Relaxed structures from a DFT study of CF3COOH adsorbed on α-quartz SiO2(0001) with 9.7 geminal silanols per nm²

They can include metastable forms and reference structures, such as a clean host or a free molecule. Learned potentials proposed many of the starting structures, and made any amorphous part.

A slab (C2F3H29O86Si35), relaxed in r2SCAN+rVV10 with the first 56 atoms held:
155
Lattice="12.8783 0 0 -6.4392 11.153 0 0 0 30" pbc="T T F"
O 4.898 0.035 5
H 0.004 0.703 5.009
O 0.299 1.628 5
H 8.283 2.296 5.009
O 8.578 3.221 5
H 3.683 3.89 5.009
O 3.978 4.815 5
H -0.916 5.483 5.009
O -0.621 6.408 5
H 7.363 7.076 5.009
O 7.658 8.001 5
H 2.764 8.669 5.009
O 3.058 9.595 5
H -1.836 10.263 5.009
H 6.634 0.006 5.192
H 2.035 1.599 5.192
H 10.314 3.192 5.192
H 5.714 4.786 5.192
H 1.115 6.379 5.192
H -3.485 7.972 5.192
H 4.794 9.565 5.192
O 7.541 0.274 5.441
O 2.942 1.867 5.441
O -1.658 3.46 5.441
O 6.621 5.053 5.441
O 2.022 6.647 5.441
O -2.578 8.24 5.441
O 5.701 9.833 5.441
Si 4.106 0.968 6.098
Si -0.493 2.562 6.098
Si 7.786 4.155 6.098
Si 3.187 5.748 6.098
Si -1.413 7.341 6.098
Si 6.866 8.935 6.098
Si 2.267 10.528 6.098
O 9.677 0.513 6.697
O 5.077 2.107 6.697
O 0.478 3.7 6.697
O 8.757 5.293 6.697
O 4.157 6.887 6.697
O -0.442 8.48 6.697
O -5.042 10.073 6.697
O -0.869 1.538 7.291
O 7.41 3.131 7.291
O 2.81 4.724 7.291
O -1.789 6.317 7.291
O 6.49 7.911 7.291
O 1.891 9.504 7.291
O -2.709 11.097 7.291
Si 10.744 0.739 7.89
Si 6.144 2.333 7.89
Si 1.545 3.926 7.89
Si -3.054 5.519 7.89
Si 5.224 7.113 7.89
Si 0.625 8.706 7.89
Si -3.974 10.299 7.89
O 6.625 0.912 8.47
O 2.027 2.513 8.493
O 10.311 4.096 8.466
O 5.676 5.688 8.491
O 1.101 7.295 8.507
O -3.511 8.875 8.483
O 4.782 10.475 8.487
O 10.052 1.57 9.087
O 5.467 3.161 9.101
O 0.857 4.765 9.088
O 9.153 6.347 9.1
O 4.543 7.947 9.094
O -0.059 9.548 9.091
O -4.639 11.141 9.101
Si 1.758 1.481 9.708
Si 10.012 3.069 9.675
Si 5.409 4.655 9.705
Si 0.822 6.252 9.712
Si -3.776 7.844 9.698
Si 4.504 9.441 9.697
Si -0.087 11.044 9.691
O 8.552 3.304 10.318
O 4.909 0.128 10.373
O 0.299 1.691 10.371
O 3.957 4.836 10.39
O -0.629 6.472 10.388
O 7.641 8.028 10.361
O 3.052 9.65 10.37
O 7.499 0.135 10.803
O 2.891 1.725 10.841
O -1.742 3.29 10.812
O 6.549 4.907 10.825
O 1.957 6.455 10.847
O -2.634 8.097 10.816
O 5.646 9.667 10.817
Si 4.2 1.046 11.501
Si -0.438 2.621 11.47
Si 7.867 4.229 11.452
Si 3.243 5.751 11.518
Si -1.339 7.418 11.493
Si 6.936 8.964 11.476
Si 2.351 10.602 11.476
O 9.868 0.537 11.975
O 0.601 3.746 11.97
O 8.932 5.329 11.956
O 4.31 6.837 12.04
O -0.272 8.512 12.008
O -4.855 10.042 11.973
O 5.251 2.134 12.057
O 3.733 0.173 12.776
O -0.859 1.79 12.789
O 7.463 3.372 12.755
O 2.777 4.896 12.817
O -1.807 6.596 12.803
O 6.478 8.135 12.784
O 1.898 9.783 12.789
Si 10.772 0.883 13.277
Si 6.244 2.465 13.303
Si 1.44 4.126 13.298
Si -3.059 5.682 13.267
Si 5.238 7.237 13.307
Si 0.653 8.881 13.291
Si -3.955 10.429 13.262
O 6.998 1.19 13.951
H 1.673 1.915 14.007
O -2.315 4.431 13.977
O 5.996 6.012 14.042
O 1.407 7.642 14.002
O -3.246 9.206 14.043
O 5.082 10.781 13.974
O 1.531 0.21 14.216
H 6.56 0.349 14.2
O 1.875 2.857 14.21
H 10.162 3.561 14.171
O 0.554 5.143 14.221
H 0.979 6.775 14.176
H -3.649 8.33 14.207
H 4.671 9.916 14.177
H -5.856 11.128 14.236
H 8.899 1.565 14.289
O 9.852 1.773 14.292
H -0.395 4.929 14.278
H 5.614 5.136 14.253
H 7.934 6.363 14.281
O 8.887 6.568 14.274
H 3.363 7.979 14.286
O 4.321 8.159 14.3
H -1.205 9.601 14.35
O -0.251 9.781 14.312
O 5.441 3.377 14.391
H 4.793 2.87 14.912
O 4.139 1.299 15.659
H 2.126 2.518 15.886
C 3.255 1.14 16.468
O 2.213 1.907 16.665
F -2.138 10.305 17.201
F -4.302 10.361 17.27
C -3.189 11.085 17.431
F 3.298 0.355 18.701

A slab (C2F3H29O86Si35), relaxed in r2SCAN+rVV10 with the first 56 atoms held:
155
Lattice="12.8783 0 0 -6.4392 11.153 0 0 0 30" pbc="T T F"
O 4.898 0.035 5
H 0.004 0.703 5.009
O 0.299 1.628 5
H 8.283 2.296 5.009
O 8.578 3.221 5
H 3.683 3.89 5.009
O 3.978 4.815 5
H -0.916 5.483 5.009
O -0.621 6.408 5
H 7.363 7.076 5.009
O 7.658 8.001 5
H 2.764 8.669 5.009
O 3.058 9.595 5
H -1.836 10.263 5.009
H 6.634 0.006 5.192
H 2.035 1.599 5.192
H 10.314 3.192 5.192
H 5.714 4.786 5.192
H 1.115 6.379 5.192
H -3.485 7.972 5.192
H 4.794 9.565 5.192
O 7.541 0.274 5.441
O 2.942 1.867 5.441
O -1.658 3.46 5.441
O 6.621 5.053 5.441
O 2.022 6.647 5.441
O -2.578 8.24 5.441
O 5.701 9.833 5.441
Si 4.106 0.968 6.098
Si -0.493 2.562 6.098
Si 7.786 4.155 6.098
Si 3.187 5.748 6.098
Si -1.413 7.341 6.098
Si 6.866 8.935 6.098
Si 2.267 10.528 6.098
O 9.677 0.513 6.697
O 5.077 2.107 6.697
O 0.478 3.7 6.697
O 8.757 5.293 6.697
O 4.157 6.887 6.697
O -0.442 8.48 6.697
O -5.042 10.073 6.697
O -0.869 1.538 7.291
O 7.41 3.131 7.291
O 2.81 4.724 7.291
O -1.789 6.317 7.291
O 6.49 7.911 7.291
O 1.891 9.504 7.291
O -2.709 11.097 7.291
Si 10.744 0.739 7.89
Si 6.144 2.333 7.89
Si 1.545 3.926 7.89
Si -3.054 5.519 7.89
Si 5.224 7.113 7.89
Si 0.625 8.706 7.89
Si -3.974 10.299 7.89
O 6.623 0.914 8.481
O 2.018 2.507 8.484
O 10.295 4.098 8.485
O 5.694 5.692 8.486
O 1.098 7.287 8.488
O -3.501 8.88 8.488
O 4.778 10.473 8.487
O 10.061 1.571 9.093
O 5.466 3.165 9.097
O 0.863 4.763 9.094
O 9.148 6.354 9.096
O 4.539 7.945 9.092
O -0.051 9.543 9.096
O -4.65 11.135 9.097
Si 1.751 1.477 9.699
Si 10.017 3.065 9.695
Si 5.423 4.66 9.699
Si 0.827 6.257 9.703
Si -3.771 7.848 9.701
Si 4.496 9.438 9.696
Si -0.087 11.039 9.698
O 4.898 0.103 10.366
O 0.296 1.686 10.372
O 8.562 3.272 10.364
O 3.97 4.864 10.375
O -0.621 6.477 10.385
O 7.651 8.055 10.37
O 3.042 9.647 10.365
O 7.492 0.125 10.819
O 2.893 1.721 10.817
O -1.724 3.297 10.82
O 6.564 4.899 10.819
O 1.971 6.487 10.821
O -2.635 8.086 10.827
O 5.632 9.664 10.823
Si 4.182 1.022 11.487
Si -0.418 2.626 11.478
Si 7.86 4.21 11.48
Si 3.265 5.802 11.489
Si -1.335 7.41 11.499
Si 6.932 8.983 11.481
Si 2.346 10.587 11.485
O 9.871 0.518 11.985
O 5.242 2.103 12.035
O 0.641 3.733 11.978
O 8.936 5.3 11.981
O 4.338 6.89 11.999
O -0.28 8.511 12.02
O -4.896 10.091 11.995
O 3.707 0.158 12.762
O -0.851 1.792 12.796
O 7.414 3.38 12.791
O 2.815 4.967 12.799
O -1.788 6.564 12.8
O 6.499 8.149 12.795
O 1.902 9.757 12.795
Si 10.78 0.878 13.278
Si 6.178 2.473 13.309
Si 1.552 4.077 13.273
Si -3.033 5.649 13.278
Si 5.249 7.249 13.291
Si 0.657 8.853 13.303
Si -3.948 10.393 13.274
O 6.956 1.238 14.007
O 2.277 2.802 13.969
O -2.287 4.398 13.981
O 5.99 6.006 14.012
O 1.423 7.588 13.966
O -3.227 9.137 13.978
O 5.106 10.783 13.978
H 1.832 1.952 14.119
H 10.181 3.535 14.185
H 5.59 5.134 14.205
H 1.001 6.737 14.192
H -3.638 8.268 14.163
H 4.696 9.916 14.175
H -5.879 11.066 14.22
O 1.521 0.083 14.327
H 6.504 0.44 14.338
H 8.899 1.562 14.293
O 9.855 1.757 14.298
H 4.316 3.182 14.31
O 5.266 3.388 14.315
H -0.316 4.772 14.291
O 0.639 4.963 14.296
H 7.96 6.333 14.285
O 8.914 6.532 14.293
H 3.377 7.97 14.286
O 4.332 8.163 14.292
H -1.18 9.587 14.383
O -0.221 9.726 14.361
O 4.322 0.605 15.519
H 2.032 0.472 15.939
C 3.725 1.067 16.458
O 2.442 0.936 16.713
F 4.034 3.24 17.311
F 5.733 1.896 17.393
C 4.412 1.966 17.508
F 4.068 1.615 18.751

A slab (C2F3H29O86Si35), relaxed in r2SCAN+rVV10 with the first 56 atoms held:
155
Lattice="12.8783 0 0 -6.4392 11.153 0 0 0 30" pbc="T T F"
O 4.898 0.035 5
H 0.004 0.703 5.009
O 0.299 1.628 5
H 8.283 2.296 5.009
O 8.578 3.221 5
H 3.683 3.89 5.009
O 3.978 4.815 5
H -0.916 5.483 5.009
O -0.621 6.408 5
H 7.363 7.076 5.009
O 7.658 8.001 5
H 2.764 8.669 5.009
O 3.058 9.595 5
H -1.836 10.263 5.009
H 6.634 0.006 5.192
H 2.035 1.599 5.192
H 10.314 3.192 5.192
H 5.714 4.786 5.192
H 1.115 6.379 5.192
H -3.485 7.972 5.192
H 4.794 9.565 5.192
O 7.541 0.274 5.441
O 2.942 1.867 5.441
O -1.658 3.46 5.441
O 6.621 5.053 5.441
O 2.022 6.647 5.441
O -2.578 8.24 5.441
O 5.701 9.833 5.441
Si 4.106 0.968 6.098
Si -0.493 2.562 6.098
Si 7.786 4.155 6.098
Si 3.187 5.748 6.098
Si -1.413 7.341 6.098
Si 6.866 8.935 6.098
Si 2.267 10.528 6.098
O 9.677 0.513 6.697
O 5.077 2.107 6.697
O 0.478 3.7 6.697
O 8.757 5.293 6.697
O 4.157 6.887 6.697
O -0.442 8.48 6.697
O -5.042 10.073 6.697
O -0.869 1.538 7.291
O 7.41 3.131 7.291
O 2.81 4.724 7.291
O -1.789 6.317 7.291
O 6.49 7.911 7.291
O 1.891 9.504 7.291
O -2.709 11.097 7.291
Si 10.744 0.739 7.89
Si 6.144 2.333 7.89
Si 1.545 3.926 7.89
Si -3.054 5.519 7.89
Si 5.224 7.113 7.89
Si 0.625 8.706 7.89
Si -3.974 10.299 7.89
O 6.625 0.912 8.47
O 2.027 2.513 8.493
O 10.311 4.096 8.466
O 5.677 5.688 8.49
O 1.101 7.295 8.507
O -3.511 8.875 8.483
O 4.782 10.475 8.487
O 10.053 1.57 9.088
O 5.467 3.161 9.101
O 0.857 4.765 9.088
O 9.153 6.347 9.1
O 4.543 7.947 9.094
O -0.059 9.548 9.091
O -4.638 11.141 9.101
Si 1.759 1.481 9.708
Si 10.013 3.069 9.675
Si 5.41 4.656 9.705
Si 0.822 6.252 9.712
Si -3.776 7.844 9.698
Si 4.504 9.441 9.697
Si -0.086 11.044 9.691
O 8.553 3.304 10.318
O 4.91 0.129 10.374
O 0.299 1.69 10.372
O 3.958 4.837 10.39
O -0.629 6.472 10.388
O 7.641 8.028 10.361
O 3.052 9.65 10.37
O 7.5 0.134 10.803
O 2.892 1.725 10.84
O -1.74 3.29 10.812
O 6.55 4.907 10.824
O 1.957 6.454 10.848
O -2.635 8.096 10.816
O 5.647 9.666 10.817
Si 4.201 1.046 11.502
Si -0.436 2.62 11.471
Si 7.868 4.23 11.452
Si 3.244 5.751 11.518
Si -1.338 7.418 11.493
Si 6.936 8.963 11.476
Si 2.352 10.601 11.476
O 9.869 0.536 11.975
O 0.603 3.744 11.973
O 8.933 5.329 11.956
O 4.311 6.838 12.039
O -0.272 8.511 12.007
O -4.854 10.041 11.972
O 5.251 2.135 12.057
O 3.733 0.174 12.777
O -0.858 1.789 12.789
O 7.463 3.372 12.755
O 2.78 4.896 12.817
O -1.806 6.595 12.803
O 6.478 8.134 12.784
O 1.898 9.781 12.789
Si 10.773 0.881 13.277
Si 6.246 2.464 13.302
Si 1.445 4.123 13.299
Si -3.057 5.68 13.268
Si 5.238 7.236 13.307
Si 0.654 8.879 13.291
Si -3.954 10.428 13.261
O 6.999 1.188 13.948
H 1.677 1.912 14.006
O -2.314 4.429 13.977
O 5.996 6.01 14.04
O 1.408 7.64 14.002
O -3.244 9.206 14.042
O 5.082 10.779 13.974
O 1.533 0.208 14.216
H 6.561 0.349 14.2
O 1.887 2.853 14.206
H 10.163 3.559 14.171
O 0.559 5.136 14.226
H 0.98 6.773 14.178
H -3.646 8.329 14.207
H 4.671 9.915 14.178
H -5.854 11.126 14.239
H 8.899 1.562 14.288
O 9.852 1.77 14.293
H -0.39 4.922 14.281
H 5.614 5.135 14.254
H 7.936 6.361 14.282
O 8.889 6.567 14.275
H 3.363 7.976 14.287
O 4.321 8.156 14.301
H -1.205 9.6 14.348
O -0.251 9.779 14.312
O 5.445 3.375 14.393
H 4.804 2.863 14.921
O 4.166 1.291 15.668
H 2.146 2.507 15.88
C 3.277 1.132 16.472
O 2.232 1.896 16.66
F -2.12 10.296 17.211
F -4.283 10.359 17.283
C -3.168 11.08 17.439
F 3.323 0.354 18.708

A slab (C2F3H29O86Si35), relaxed in r2SCAN+rVV10 with the first 56 atoms held:
155
Lattice="12.8783 0 0 -6.4392 11.153 0 0 0 30" pbc="T T F"
O 4.898 0.035 5
H 0.004 0.703 5.009
O 0.299 1.628 5
H 8.283 2.296 5.009
O 8.578 3.221 5
H 3.683 3.89 5.009
O 3.978 4.815 5
H -0.916 5.483 5.009
O -0.621 6.408 5
H 7.363 7.076 5.009
O 7.658 8.001 5
H 2.764 8.669 5.009
O 3.058 9.595 5
H -1.836 10.263 5.009
H 6.634 0.006 5.192
H 2.035 1.599 5.192
H 10.314 3.192 5.192
H 5.714 4.786 5.192
H 1.115 6.379 5.192
H -3.485 7.972 5.192
H 4.794 9.565 5.192
O 7.541 0.274 5.441
O 2.942 1.867 5.441
O -1.658 3.46 5.441
O 6.621 5.053 5.441
O 2.022 6.647 5.441
O -2.578 8.24 5.441
O 5.701 9.833 5.441
Si 4.106 0.968 6.098
Si -0.493 2.562 6.098
Si 7.786 4.155 6.098
Si 3.187 5.748 6.098
Si -1.413 7.341 6.098
Si 6.866 8.935 6.098
Si 2.267 10.528 6.098
O 9.677 0.513 6.697
O 5.077 2.107 6.697
O 0.478 3.7 6.697
O 8.757 5.293 6.697
O 4.157 6.887 6.697
O -0.442 8.48 6.697
O -5.042 10.073 6.697
O -0.869 1.538 7.291
O 7.41 3.131 7.291
O 2.81 4.724 7.291
O -1.789 6.317 7.291
O 6.49 7.911 7.291
O 1.891 9.504 7.291
O -2.709 11.097 7.291
Si 10.744 0.739 7.89
Si 6.144 2.333 7.89
Si 1.545 3.926 7.89
Si -3.054 5.519 7.89
Si 5.224 7.113 7.89
Si 0.625 8.706 7.89
Si -3.974 10.299 7.89
O 6.617 0.914 8.487
O 2.018 2.507 8.487
O 10.298 4.099 8.486
O 5.703 5.694 8.481
O 1.099 7.286 8.483
O -3.502 8.878 8.484
O 4.776 10.472 8.485
O 10.06 1.571 9.093
O 5.469 3.17 9.096
O 0.869 4.762 9.097
O 9.142 6.351 9.093
O 4.546 7.945 9.097
O -0.056 9.543 9.094
O -4.65 11.135 9.096
Si 1.749 1.476 9.701
Si 10.016 3.065 9.695
Si 5.431 4.665 9.698
Si 0.831 6.257 9.698
Si -3.781 7.845 9.694
Si 4.504 9.44 9.699
Si -0.093 11.037 9.702
O 4.899 0.104 10.384
O 0.294 1.684 10.372
O 8.562 3.275 10.363
O 3.977 4.881 10.365
O -0.624 6.468 10.37
O 7.642 8.052 10.362
O 3.051 9.645 10.374
O 7.49 0.114 10.822
O 2.886 1.713 10.826
O -1.726 3.292 10.822
O 6.571 4.904 10.82
O 1.973 6.501 10.817
O -2.644 8.077 10.82
O 5.644 9.679 10.819
Si 4.186 1.038 11.499
Si -0.426 2.612 11.482
Si 7.866 4.213 11.484
Si 3.262 5.801 11.485
Si -1.338 7.405 11.477
Si 6.942 8.991 11.478
Si 2.346 10.582 11.488
O 9.856 0.517 11.999
O 5.24 2.138 12.02
O 0.621 3.722 11.999
O 8.951 5.298 11.984
O 4.326 6.882 12.029
O -0.279 8.513 11.977
O -4.861 10.081 11.979
O 3.733 0.19 12.799
O -0.86 1.776 12.795
O 7.425 3.381 12.793
O 2.788 4.94 12.762
O -1.769 6.57 12.794
O 6.497 8.159 12.789
O 1.896 9.745 12.798
Si 10.769 0.877 13.291
Si 6.18 2.478 13.302
Si 1.574 4.021 13.276
Si -3.018 5.658 13.276
Si 5.259 7.253 13.304
Si 0.633 8.856 13.272
Si -3.951 10.429 13.277
O 6.946 1.212 13.963
O 2.295 2.762 13.973
O -2.255 4.409 13.978
O 6.035 6.02 14.007
O 1.356 7.58 13.968
O -3.205 9.177 13.979
O 5.07 10.785 14.01
H 0.911 6.73 14.116
H 6.523 0.362 14.191
H 1.883 1.893 14.158
H 10.212 3.542 14.174
H -0.353 4.696 14.226
H -3.616 8.313 14.182
H 4.667 9.914 14.202
O 1.557 0.158 14.293
H 8.896 1.597 14.285
O 9.851 1.789 14.292
O 0.608 4.863 14.334
H 5.58 5.226 14.343
H 7.981 6.345 14.29
O 8.937 6.539 14.295
H 3.39 7.971 14.288
O 4.341 8.168 14.307
H -1.234 9.553 14.291
O -0.279 9.743 14.296
H -5.837 11.112 14.284
H 4.344 3.214 14.383
O 5.304 3.349 14.362
O 3.427 5.356 15.512
H 1.139 5.254 15.96
C 2.843 5.852 16.441
O 1.562 5.735 16.716
F 4.863 6.737 17.29
F 3.128 8.037 17.278
C 3.547 6.774 17.46
F 3.265 6.416 18.716
